Relaxed surfaces of KZn4P3 (Cmcm)

Miller indices refer to the conventional cell with roughly a = 4.0 Å, b = 13.1 Å, c = 11.5 Å. A slab's termination, or an adsorbate's site, needn't be the most stable one. Unless it was free, the lattice is the bulk crystal's, which may come from another functional.

A (010) slab (4 K, 12 P and 16 Zn atoms), relaxed in r2SCAN:
32
Lattice="4.05 0 0 0 11.6672 0 0 0 26.7941" pbc="T T F"
K 0 2.917 7.7
P 2.025 0.454 8.303
P 2.025 5.379 8.303
Zn 0 6.503 8.283
Zn 0 10.997 8.283
P 0 8.75 9.111
Zn 2.025 7.418 9.883
Zn 2.025 10.083 9.883
Zn 2.025 1.518 10.445
Zn 2.025 4.315 10.445
P 0 2.917 11.185
P 2.025 6.338 11.953
P 2.025 11.163 11.953
Zn 0 0.71 12.364
Zn 0 5.123 12.364
K 0 8.75 12.642
K 2.025 2.917 14.152
Zn 2.025 6.544 14.43
Zn 2.025 10.957 14.43
P 0 0.505 14.841
P 0 5.329 14.841
P 2.025 8.75 15.609
Zn 0 7.352 16.35
Zn 0 10.149 16.35
Zn 0 1.585 16.911
Zn 0 4.249 16.911
P 2.025 2.917 17.683
Zn 2.025 0.67 18.511
Zn 2.025 5.164 18.511
P 0 6.288 18.491
P 0 11.213 18.491
K 2.025 8.75 19.094

A (041) slab (8 K, 24 P and 32 Zn atoms), relaxed in r2SCAN:
64
Lattice="4.05 0 0 2.025 24.2068 0 0 0 29.5206" pbc="T T F"
Zn 2.025 20.486 8.136
K 2.025 16.826 8.44
P 4.05 19.33 8.422
P 2.025 22.821 8.354
Zn 4.05 23.998 8.886
Zn 4.05 21.551 9.521
P 4.05 14.607 9.696
Zn 2.025 13.509 9.943
P 2.025 1.679 10.229
Zn 4.05 2.567 10.709
Zn 4.05 18.822 10.747
Zn 2.025 9.191 11.163
P 2.025 11.578 11.338
K 2.025 5.582 11.547
P 4.05 8.098 11.463
Zn 4.05 16.175 11.496
Zn 4.05 13.091 11.753
P 4.05 21.139 11.8
K 2.025 23.597 11.776
P 2.025 17.699 11.851
Zn 4.05 10.53 12.42
Zn 2.025 20.093 12.467
Zn 2.025 2.105 12.808
P 4.05 3.421 12.974
P 4.05 14.642 13.5
Zn 2.025 15.916 13.573
Zn 4.05 7.735 13.812
Zn 4.05 22.043 14.09
P 2.025 0.291 14.541
Zn 4.05 5.1 14.646
P 4.05 10.061 14.699
K 4.05 18.517 14.727
K 2.025 12.543 14.794
P 2.025 20.999 14.822
Zn 4.05 1.753 14.875
P 2.025 6.562 14.98
Zn 2.025 9.017 15.43
Zn 2.025 23.325 15.709
Zn 4.05 15.144 15.948
P 2.025 16.418 16.021
P 4.05 3.432 16.546
Zn 2.025 4.748 16.712
Zn 4.05 10.967 17.053
Zn 2.025 20.53 17.101
K 4.05 7.463 17.745
P 2.025 9.921 17.72
P 4.05 13.361 17.669
Zn 2.025 17.969 17.767
K 2.025 1.271 17.974
Zn 2.025 14.885 18.025
P 2.025 22.962 18.057
P 4.05 19.481 18.183
Zn 4.05 21.869 18.357
Zn 4.05 4.287 18.812
Zn 2.025 12.238 18.774
P 2.025 5.174 19.292
Zn 4.05 17.551 19.577
P 2.025 16.453 19.825
Zn 2.025 9.509 19.999
Zn 2.025 7.062 20.635
P 2.025 11.73 21.099
K 4.05 14.234 21.08
P 4.05 8.239 21.166
Zn 4.05 10.574 21.385

A (021) slab (4 K, 12 P and 16 Zn atoms), relaxed in r2SCAN:
32
Lattice="4.05 0 0 2.025 13.3265 0 0 0 26.0155" pbc="T T F"
P 4.05 0.08 7.808
Zn 2.025 1.365 8.063
Zn 2.025 11.085 8.176
P 4.05 10.022 8.734
P 2.025 3.503 8.957
Zn 4.05 4.477 9.227
Zn 4.05 12.463 9.229
K 2.025 7.605 9.343
K 4.05 1.648 10.974
Zn 4.05 10.141 11.106
P 4.05 5.822 11.244
Zn 2.025 4.517 11.386
P 4.05 12.595 11.538
Zn 4.05 7.808 12.529
P 2.025 9.287 12.532
Zn 2.025 11.749 12.457
P 2.025 3.161 13.484
Zn 4.05 4.641 13.487
Zn 2.025 0.699 13.558
P 2.025 13.18 14.478
Zn 2.025 7.932 14.63
P 4.05 6.626 14.771
Zn 4.05 2.307 14.91
K 4.05 10.8 15.041
K 2.025 4.843 16.673
Zn 4.05 7.972 16.789
Zn 2.025 13.312 16.786
P 2.025 8.945 17.058
P 4.05 2.427 17.282
Zn 2.025 1.363 17.839
Zn 2.025 11.083 17.953
P 4.05 12.368 18.208
